Relaxed structures from a DFT study of B on Ga's site at the threading mixed (a+c) dislocation in GaN (P63mc)

They can include metastable forms and reference structures, such as a clean host or a free molecule. Learned potentials proposed many of the starting structures, and made any amorphous part.

The defect in the dipole's cell (BGa335N336), relaxed in r2SCAN:
672
Lattice="19.2073 -19.3712 2.4399 18.9034 19.3712 -3.2153 0 0 10.3674" pbc="T T T"
N 16.937 12.006 -1.903
N 15.443 14.881 -1.888
N 21.705 9.216 -1.784
N 20.155 11.991 -1.777
N 23.325 11.997 -1.801
N 18.699 14.781 -1.688
Ga 13.674 10.169 -1.588
N 21.9 14.767 -1.648
Ga 28.043 7.45 -1.496
Ga 26.444 10.164 -1.37
Ga 15.314 12.978 -1.384
N 20.608 17.542 -1.439
N 17.442 17.591 -1.435
Ga 16.883 10.129 -1.305
Ga 18.547 7.354 -1.155
Ga 24.917 7.421 -1.197
Ga 20.105 10.138 -1.166
Ga 23.293 10.159 -1.186
Ga 18.553 12.908 -1.16
Ga 24.926 12.916 -1.191
Ga 26.641 4.704 -1.111
Ga 21.759 7.389 -1.09
Ga 21.759 12.909 -1.104
Ga 17.122 15.708 -1.037
Ga 20.334 15.674 -0.954
Ga 20.347 4.612 -0.916
Ga 23.526 4.643 -0.933
Ga 28.645 2.057 -0.772
Ga 25.492 1.902 -0.68
Ga 19.076 18.455 -0.703
Ga 35.341 1.058 -0.565
Ga 32.201 1.351 -0.565
Ga 19.156 1.821 -0.623
Ga 22.324 1.861 -0.627
Ga 30.423 -0.565 -0.431
Ga 21.078 -0.928 -0.292
Ga 24.252 -0.896 -0.316
Ga 27.415 -0.827 -0.322
N 7.073 4.635 -0.283
N 32.571 4.811 -0.343
Ga 12.849 0.537 -0.129
Ga 34.175 3.83 -0.07
N 10.347 4.569 -0.121
N 8.857 7.388 -0.073
Ga 26.227 -3.642 0.021
Ga 9.875 0.837 0.026
Ga 6.721 0.908 0.036
N 31.308 -4.384 0.075
Ga 3.552 0.915 0.054
N 10.519 10.199 0.077
Ga 29.504 -3.563 0.226
N 12.116 7.318 0.201
Ga 16.794 -3.796 0.321
Ga 5.438 3.691 0.265
Ga 8.649 3.659 0.326
N 29.563 4.806 0.29
N 13.71 4.405 0.388
Ga 7.208 6.464 0.449
N 27.98 7.473 0.445
N 13.717 10.18 0.386
Ga 11.924 3.573 0.549
Ga 10.427 6.408 0.627
N 15.329 7.28 0.571
N 26.401 10.185 0.575
N 15.361 12.983 0.585
Ga 31.275 -6.291 0.684
N 12.197 -4.767 0.727
N 24.896 7.416 0.749
N 16.91 10.129 0.661
Ga 15.395 -6.579 0.84
N 33.533 -1.476 0.83
Ga 31.201 4.119 0.758
N 26.61 4.686 0.831
N 18.567 7.331 0.809
Ga 12.081 9.203 0.84
N 20.11 10.138 0.792
N 23.274 10.167 0.765
N 18.561 12.925 0.801
N 24.885 12.947 0.758
N 10.636 -7.433 0.887
N 17.138 4.501 0.921
Ga 29.606 6.616 0.903
N 21.763 7.374 0.865
N 21.739 12.93 0.851
N 17.124 15.748 0.923
Ga 33.087 -3.445 1.04
N 20.375 4.579 1.045
N 23.539 4.618 1.019
Ga 13.673 6.286 0.999
Ga 13.687 12.063 1.024
N 20.308 15.708 1.004
Ga 13.841 -9.26 1.083
Ga 28.012 9.279 1.068
N 7.541 -7.386 1.234
Ga 13.841 -4.058 1.187
N 28.686 2.008 1.178
Ga 15.272 9.176 1.16
Ga 12.269 -6.578 1.338
N 9.215 -4.663 1.264
N 19.184 1.776 1.337
N 22.356 1.829 1.331
N 25.526 1.868 1.279
Ga 26.504 6.531 1.325
Ga 24.873 9.25 1.341
Ga 16.915 11.993 1.31
Ga 15.423 14.823 1.303
N 19.027 18.498 1.253
N 35.369 1.078 1.378
N 32.248 1.386 1.367
N 16.021 1.628 1.351
Ga 28.208 3.833 1.426
Ga 16.953 6.4 1.39
Ga 18.502 9.204 1.384
Ga 21.709 9.228 1.446
Ga 20.141 11.982 1.449
Ga 23.327 11.994 1.432
Ga 10.686 -9.234 1.507
N 6.144 -4.606 1.489
N 30.335 -0.528 1.479
Ga 20.191 6.451 1.541
Ga 23.374 6.478 1.521
Ga 18.678 14.751 1.537
N 11.196 -1.984 1.561
N 24.272 -0.93 1.64
N 27.416 -0.862 1.628
Ga 15.625 3.501 1.589
Ga 21.884 14.748 1.58
N 8.045 -1.85 1.678
N 14.766 -1.368 1.704
N 17.915 -1.061 1.725
N 21.101 -0.969 1.666
Ga 18.824 3.65 1.742
Ga 25.152 3.728 1.693
Ga 9.154 -6.501 1.779
Ga 10.821 -3.821 1.847
N 4.878 -1.832 1.753
Ga 35.177 -0.808 1.765
N 12.835 0.566 1.801
Ga 22.011 3.695 1.771
Ga 17.415 17.537 1.792
Ga 20.586 17.51 1.796
N 23.044 -3.713 1.947
Ga 32.148 -0.532 1.921
N 34.146 3.894 1.861
N 19.881 -3.749 2.024
N 26.255 -3.678 1.983
N 3.584 0.942 2.009
N 6.748 0.936 1.991
N 9.892 0.878 1.978
Ga 27.188 1.025 2.002
N 23.064 -14.726 2.13
Ga 7.752 -3.709 2.128
Ga 17.682 0.827 2.104
Ga 20.825 0.908 2.08
Ga 23.994 0.945 2.053
Ga 30.384 1.503 2.084
N 19.901 -14.712 2.209
N 21.626 -6.484 2.192
N 24.819 -6.46 2.167
Ga 4.611 -3.692 2.244
N 29.528 -3.566 2.182
Ga 14.657 0.575 2.247
Ga 33.862 2.047 2.187
N 5.463 3.716 2.222
N 21.631 -11.976 2.279
N 24.825 -11.972 2.251
N 23.27 -9.224 2.262
N 26.485 -9.203 2.311
N 28.056 -6.405 2.306
N 16.773 -3.881 2.258
N 8.68 3.693 2.289
N 16.79 -14.635 2.415
N 18.479 -11.955 2.449
N 20.096 -9.239 2.368
N 18.476 -6.532 2.379
Ga 19.569 -1.883 2.442
Ga 22.738 -1.841 2.387
Ga 25.911 -1.796 2.383
Ga 29.088 -1.673 2.38
Ga 12.877 -1.401 2.404
Ga 9.696 -1.006 2.381
Ga 6.506 -0.934 2.446
N 7.227 6.481 2.409
Ga 19.592 -18.452 2.544
Ga 16.398 -2.033 2.534
Ga 3.33 -0.926 2.484
N 11.957 3.59 2.507
N 16.938 -9.246 2.631
N 31.072 3.768 2.565
N 10.461 6.423 2.594
Ga 21.473 -15.684 2.737
N 31.334 -6.293 2.657
Ga 21.5 -4.619 2.692
Ga 24.68 -4.585 2.665
Ga 11.56 1.696 2.708
Ga 2.043 1.849 2.744
Ga 5.206 1.847 2.711
Ga 8.379 1.813 2.72
N 15.338 -11.92 2.773
Ga 23.241 -7.37 2.844
N 15.338 -6.553 2.779
Ga 27.938 -4.506 2.784
N 29.546 6.543 2.842
N 12.115 9.189 2.813
Ga 18.343 -15.655 2.868
Ga 23.222 -12.908 2.858
Ga 21.699 -10.149 2.944
Ga 24.875 -10.128 2.909
Ga 26.444 -7.332 2.89
Ga 18.393 -4.677 2.863
Ga 7.096 4.608 2.939
Ga 32.675 4.705 2.913
Ga 20.066 -12.909 2.957
Ga 28.084 -10.119 3.022
N 13.784 -9.231 3.023
Ga 20.091 -7.403 2.957
N 13.723 -3.778 3.005
N 33.102 -3.455 3.046
N 13.736 6.292 2.977
N 27.965 9.246 3.009
N 13.713 12.059 2.997
Ga 18.555 -10.149 3.131
Ga 29.681 -7.276 3.109
Ga 10.357 4.526 3.092
Ga 8.848 7.371 3.143
N 15.306 9.166 3.132
Ga 16.944 -12.863 3.202
N 12.201 -11.882 3.22
Ga 16.968 -7.429 3.243
N 12.208 -6.523 3.278
Ga 15.316 -4.714 3.333
Ga 31.351 -4.397 3.257
N 26.451 6.483 3.27
N 18.522 9.192 3.346
N 24.847 9.231 3.289
Ga 10.485 10.182 3.287
N 16.949 11.989 3.275
N 15.482 14.829 3.261
N 10.63 -9.201 3.448
N 28.111 3.734 3.368
N 16.982 6.375 3.357
Ga 12.079 7.293 3.411
N 21.705 9.215 3.4
N 20.157 11.989 3.407
N 23.326 11.997 3.383
Ga 15.414 -10.126 3.463
N 15.547 3.516 3.522
Ga 29.701 4.751 3.543
N 20.184 6.424 3.499
N 23.341 6.445 3.472
N 18.703 14.779 3.502
N 21.901 14.767 3.536
Ga 13.833 -12.775 3.622
N 25.084 3.673 3.641
Ga 13.759 4.416 3.629
Ga 13.675 10.163 3.599
Ga 13.836 -7.435 3.678
N 9.096 -6.461 3.722
N 35.107 -0.798 3.7
N 18.778 3.618 3.7
N 21.96 3.651 3.725
Ga 28.04 7.453 3.689
N 10.728 -3.738 3.783
N 32.118 -0.55 3.843
Ga 15.296 7.288 3.782
Ga 26.443 10.166 3.814
Ga 15.332 12.953 3.815
N 20.601 17.54 3.754
N 17.41 17.589 3.766
Ga 12.261 -10.094 3.883
Ga 16.888 10.12 3.88
Ga 12.344 -4.723 3.973
N 20.769 0.859 4.034
N 23.929 0.891 4.01
N 27.115 0.966 3.964
N 30.323 1.352 4.025
Ga 18.548 7.351 4.029
Ga 24.914 7.424 3.987
Ga 20.106 10.137 4.019
Ga 23.292 10.16 3.999
Ga 18.554 12.904 4.026
Ga 24.926 12.917 3.993
Ga 10.7 -7.409 4.132
N 7.688 -3.661 4.075
N 17.632 0.787 4.054
N 33.858 2.103 4.133
Ga 17.091 4.554 4.134
Ga 26.631 4.711 4.075
Ga 21.758 7.389 4.094
Ga 21.759 12.91 4.081
Ga 17.109 15.696 4.144
N 4.565 -3.653 4.197
Ga 33.48 -1.734 4.226
N 14.62 0.548 4.181
Ga 20.332 15.672 4.233
N 22.685 -1.891 4.342
N 25.861 -1.851 4.34
N 29.019 -1.758 4.337
N 12.823 -1.328 4.341
N 9.638 -0.955 4.341
Ga 20.345 4.611 4.268
Ga 23.522 4.644 4.251
N 19.517 -1.936 4.397
N 3.28 -0.884 4.44
N 6.45 -0.888 4.402
Ga 28.613 2.079 4.423
N 19.622 -18.413 4.5
Ga 7.566 -7.383 4.474
Ga 9.244 -4.688 4.508
N 16.395 -2.11 4.485
Ga 25.482 1.904 4.502
Ga 19.047 18.448 4.48
N 21.449 -4.66 4.644
N 24.648 -4.62 4.625
Ga 35.344 0.969 4.611
Ga 32.236 1.254 4.639
Ga 15.994 1.708 4.572
Ga 19.154 1.821 4.56
Ga 22.32 1.861 4.556
N 21.49 -15.658 4.69
Ga 6.138 -4.622 4.724
N 11.497 1.776 4.667
N 1.99 1.89 4.698
N 5.16 1.886 4.666
N 8.338 1.859 4.677
N 18.346 -15.626 4.817
N 23.229 -12.892 4.812
N 23.218 -7.386 4.798
N 18.316 -4.735 4.808
N 27.922 -4.556 4.752
Ga 11.144 -2.07 4.794
Ga 30.368 -0.534 4.754
N 32.575 4.792 4.845
N 20.055 -12.893 4.906
N 21.681 -10.147 4.895
N 24.876 -10.127 4.866
N 20.045 -7.423 4.904
N 26.442 -7.35 4.852
Ga 8.015 -1.885 4.905
Ga 14.737 -1.284 4.941
Ga 17.893 -0.997 4.946
Ga 21.075 -0.928 4.892
Ga 24.244 -0.896 4.868
Ga 27.392 -0.822 4.864
N 7.073 4.632 4.901
N 28.102 -10.124 4.987
Ga 4.852 -1.856 4.982
N 16.911 -12.844 5.142
N 18.517 -10.151 5.076
N 29.705 -7.304 5.079
Ga 12.85 0.537 5.054
Ga 34.181 3.802 5.103
N 10.348 4.566 5.063
N 8.853 7.379 5.11
N 16.899 -7.461 5.186
N 31.314 -4.404 5.211
Ga 23.019 -3.68 5.174
Ga 26.225 -3.642 5.205
Ga 9.877 0.837 5.21
Ga 3.561 0.915 5.238
Ga 6.725 0.907 5.22
Ga 18.107 -17.482 5.287
N 15.199 -4.804 5.271
Ga 19.867 -3.708 5.257
N 10.505 10.17 5.258
Ga 23.105 -14.752 5.359
Ga 19.96 -14.744 5.446
N 15.356 -10.148 5.404
Ga 21.626 -6.458 5.424
Ga 24.802 -6.435 5.393
Ga 29.505 -3.578 5.405
Ga 5.439 3.69 5.449
N 12.115 7.311 5.385
Ga 21.663 -11.985 5.512
Ga 24.837 -11.981 5.477
Ga 23.276 -9.214 5.492
Ga 26.472 -9.199 5.533
Ga 28.021 -6.391 5.524
Ga 16.794 -3.796 5.505
Ga 8.65 3.658 5.51
N 29.564 4.794 5.481
N 13.762 -12.829 5.562
Ga 20.122 -9.231 5.605
N 13.761 -7.47 5.618
Ga 18.497 -6.503 5.62
N 13.712 4.402 5.572
Ga 7.205 6.459 5.633
N 27.983 7.469 5.629
N 13.715 10.164 5.57
Ga 16.867 -14.685 5.659
Ga 18.53 -11.973 5.689
Ga 11.925 3.571 5.732
N 12.199 -10.127 5.823
Ga 10.426 6.404 5.811
N 15.33 7.275 5.755
N 16.915 10.117 5.846
N 26.402 10.184 5.759
N 15.371 12.948 5.778
Ga 16.985 -9.256 5.873
Ga 31.265 -6.308 5.862
N 12.197 -4.766 5.911
Ga 31.198 4.082 5.935
N 24.898 7.413 5.934
N 23.275 10.168 5.95
N 24.884 12.947 5.942
Ga 15.402 -11.957 6.016
Ga 15.395 -6.579 6.024
N 26.617 4.676 6.019
N 18.569 7.328 5.994
N 21.764 7.375 6.049
Ga 12.078 9.194 6.024
N 20.109 10.14 5.977
N 18.555 12.93 5.987
N 21.736 12.933 6.035
N 10.635 -7.431 6.071
N 17.139 4.499 6.105
Ga 29.607 6.606 6.087
N 17.07 15.755 6.111
N 33.491 -1.711 6.18
N 20.376 4.578 6.229
N 23.54 4.617 6.203
Ga 13.673 6.283 6.183
Ga 13.68 12.054 6.195
N 20.289 15.71 6.19
Ga 13.84 -9.259 6.267
Ga 33.069 -3.632 6.327
Ga 15.272 9.172 6.343
Ga 28.013 9.276 6.251
N 7.54 -7.385 6.418
N 9.214 -4.662 6.448
Ga 13.84 -4.056 6.372
N 28.684 1.98 6.376
N 18.952 18.498 6.436
Ga 12.269 -11.92 6.465
Ga 12.269 -6.577 6.522
N 16.02 1.628 6.535
N 19.183 1.775 6.521
N 22.355 1.828 6.515
N 25.526 1.863 6.463
Ga 26.507 6.525 6.509
Ga 24.874 9.249 6.525
Ga 16.913 11.985 6.494
Ga 15.343 14.832 6.489
N 35.356 0.993 6.582
N 32.276 1.277 6.577
Ga 28.216 3.815 6.619
Ga 16.954 6.398 6.574
Ga 18.503 9.201 6.568
Ga 21.709 9.229 6.629
Ga 20.137 11.988 6.632
Ga 23.325 11.996 6.615
Ga 10.685 -9.232 6.691
N 6.144 -4.605 6.673
N 11.195 -1.984 6.745
N 30.381 -0.597 6.7
Ga 20.193 6.45 6.726
Ga 23.375 6.477 6.705
Ga 18.647 14.763 6.714
N 24.271 -0.932 6.824
N 27.417 -0.872 6.816
Ga 15.623 3.501 6.772
Ga 21.872 14.753 6.764
N 4.875 -1.831 6.939
N 8.044 -1.85 6.863
N 14.765 -1.369 6.888
N 17.914 -1.061 6.909
N 21.1 -0.969 6.85
Ga 18.824 3.649 6.925
Ga 25.153 3.724 6.877
Ga 9.153 -6.5 6.963
Ga 10.821 -3.821 7.032
Ga 35.067 -0.897 6.997
N 12.834 0.567 6.984
Ga 22.012 3.694 6.955
N 34.153 3.869 7.033
Ga 17.317 17.54 6.989
Ga 20.543 17.516 6.972
N 23.04 -3.714 7.13
N 18.044 -17.45 7.238
N 19.879 -3.75 7.208
N 26.246 -3.684 7.166
Ga 32.203 -0.677 7.183
N 3.584 0.941 7.194
N 6.748 0.936 7.175
N 9.892 0.879 7.162
Ga 23.994 0.943 7.238
Ga 27.183 1.014 7.194
Ga 30.396 1.401 7.222
N 23.065 -14.726 7.313
Ga 7.752 -3.708 7.313
Ga 17.682 0.827 7.288
Ga 20.824 0.907 7.264
N 19.901 -14.715 7.395
N 24.823 -11.975 7.435
N 23.267 -9.226 7.446
N 21.623 -6.485 7.376
N 24.812 -6.464 7.351
N 16.772 -3.882 7.442
Ga 4.61 -3.692 7.429
N 29.509 -3.605 7.352
Ga 14.657 0.574 7.431
Ga 33.861 2.018 7.354
N 5.463 3.716 7.406
N 21.629 -11.977 7.463
N 26.479 -9.21 7.495
N 28.041 -6.423 7.489
N 8.68 3.694 7.473
N 16.791 -14.641 7.599
N 18.477 -11.958 7.633
N 20.094 -9.241 7.552
N 18.474 -6.534 7.563
Ga 19.568 -1.883 7.626
Ga 22.737 -1.842 7.571
Ga 25.91 -1.802 7.568
Ga 29.084 -1.714 7.561
Ga 12.876 -1.4 7.588
Ga 9.695 -1.005 7.566
Ga 6.504 -0.934 7.631
N 7.227 6.482 7.594
Ga 19.608 -18.452 7.73
Ga 16.397 -2.034 7.718
Ga 3.323 -0.927 7.671
N 11.957 3.591 7.691
N 31.091 3.754 7.75
N 16.937 -9.248 7.815
N 31.282 -6.372 7.835
Ga 24.674 -4.589 7.849
N 10.461 6.424 7.778
Ga 21.475 -15.684 7.921
Ga 21.497 -4.621 7.876
Ga 11.56 1.696 7.893
Ga 2.039 1.845 7.928
Ga 5.204 1.846 7.895
Ga 8.379 1.813 7.904
Ga 23.221 -12.91 8.042
N 15.337 -11.926 7.958
Ga 23.236 -7.372 8.028
N 15.337 -6.555 7.963
Ga 18.391 -4.678 8.047
Ga 27.925 -4.525 7.965
N 29.55 6.538 8.025
N 12.113 9.192 7.997
Ga 18.342 -15.667 8.051
Ga 20.064 -12.912 8.141
Ga 21.696 -10.15 8.128
Ga 24.87 -10.132 8.093
Ga 20.089 -7.404 8.141
Ga 26.434 -7.34 8.074
Ga 7.096 4.609 8.123
Ga 32.686 4.697 8.086
Ga 28.075 -10.133 8.207
N 13.784 -9.234 8.207
N 13.722 -3.779 8.19
N 32.991 -3.769 8.17
N 13.736 6.294 8.161
N 27.966 9.243 8.193
N 13.709 12.066 8.175
Ga 18.553 -10.152 8.315
Ga 29.655 -7.317 8.295
Ga 10.357 4.527 8.276
Ga 8.848 7.373 8.328
N 15.304 9.17 8.316
Ga 16.943 -12.87 8.386
N 12.203 -11.89 8.405
Ga 16.967 -7.431 8.427
N 12.208 -6.524 8.462
Ga 15.315 -4.715 8.517
Ga 31.308 -4.492 8.462
N 16.981 6.376 8.541
N 26.455 6.477 8.454
N 18.518 9.198 8.531
N 24.848 9.229 8.472
Ga 10.487 10.188 8.474
Ga 15.413 -10.131 8.646
N 10.631 -9.204 8.632
N 28.127 3.72 8.558
Ga 12.079 7.296 8.595
N 15.547 3.517 8.706
Ga 29.716 4.745 8.719
N 20.183 6.425 8.683
N 23.343 6.444 8.656
Ga 13.833 -12.789 8.805
N 25.091 3.67 8.824
Ga 13.758 4.417 8.812
Ga 13.835 -7.437 8.862
N 9.095 -6.461 8.906
N 18.779 3.618 8.884
N 21.962 3.651 8.91
N 10.726 -3.738 8.967
N 34.889 -0.795 9.043
Ga 15.295 7.291 8.965
Ga 12.261 -10.099 9.066
N 32.329 -0.614 9.149
Ga 12.343 -4.723 9.156
N 17.633 0.788 9.238
N 20.772 0.859 9.219
N 23.936 0.891 9.194
N 27.13 0.959 9.154
N 30.348 1.277 9.163
Ga 10.7 -7.411 9.315
N 7.685 -3.66 9.259
N 33.843 2.146 9.304
Ga 17.091 4.554 9.317
N 4.557 -3.652 9.381
N 14.62 0.548 9.365
N 22.691 -1.89 9.526
N 25.876 -1.851 9.525
N 29.054 -1.772 9.518
N 12.822 -1.327 9.525
N 9.634 -0.955 9.525
N 19.519 -1.936 9.581
N 3.255 -0.884 9.626
N 6.44 -0.888 9.587
N 19.625 -18.422 9.684
Ga 7.565 -7.383 9.658
Ga 9.242 -4.688 9.691
N 16.395 -2.11 9.669
N 21.45 -4.66 9.828
N 24.65 -4.62 9.809
B 33.568 -1.054 9.752
Ga 15.994 1.709 9.756
N 21.49 -15.662 9.874
Ga 6.133 -4.62 9.907
N 27.927 -4.554 9.938
N 11.495 1.777 9.851
N 1.98 1.887 9.882
N 5.154 1.886 9.85
N 8.336 1.86 9.861
N 18.342 -15.643 9.999
N 23.228 -12.893 9.996
N 23.218 -7.387 9.983
N 26.443 -7.349 10.038
N 18.317 -4.735 9.992
Ga 11.142 -2.07 9.978
N 20.054 -12.899 10.09
N 21.681 -10.149 10.079
N 24.876 -10.127 10.05
N 20.045 -7.424 10.088
Ga 8.009 -1.884 10.088
Ga 14.737 -1.284 10.125
Ga 17.894 -0.997 10.13
N 28.103 -10.122 10.173
Ga 4.836 -1.854 10.164
N 16.912 -12.853 10.326
N 18.517 -10.154 10.259
N 29.706 -7.3 10.272
N 16.9 -7.462 10.37
Ga 19.868 -3.708 10.441
Ga 23.021 -3.679 10.358
Ga 18.094 -17.509 10.45
Ga 23.104 -14.753 10.543
N 15.2 -4.805 10.455
Ga 19.955 -14.752 10.627
N 15.357 -10.15 10.587
Ga 21.626 -6.459 10.608
Ga 24.803 -6.434 10.578
N 13.768 -12.834 10.743
Ga 21.662 -11.988 10.695
Ga 24.837 -11.981 10.661
Ga 23.276 -9.215 10.676
Ga 26.473 -9.198 10.717
Ga 28.023 -6.388 10.709
Ga 16.866 -14.697 10.838
Ga 20.122 -9.232 10.788
N 13.762 -7.472 10.802
Ga 18.497 -6.503 10.804
Ga 18.53 -11.977 10.872
N 12.201 -10.13 11.006
Ga 16.985 -9.256 11.057
Ga 15.404 -11.959 11.199
Ga 12.273 -11.925 11.646
N 18.042 -17.437 12.405
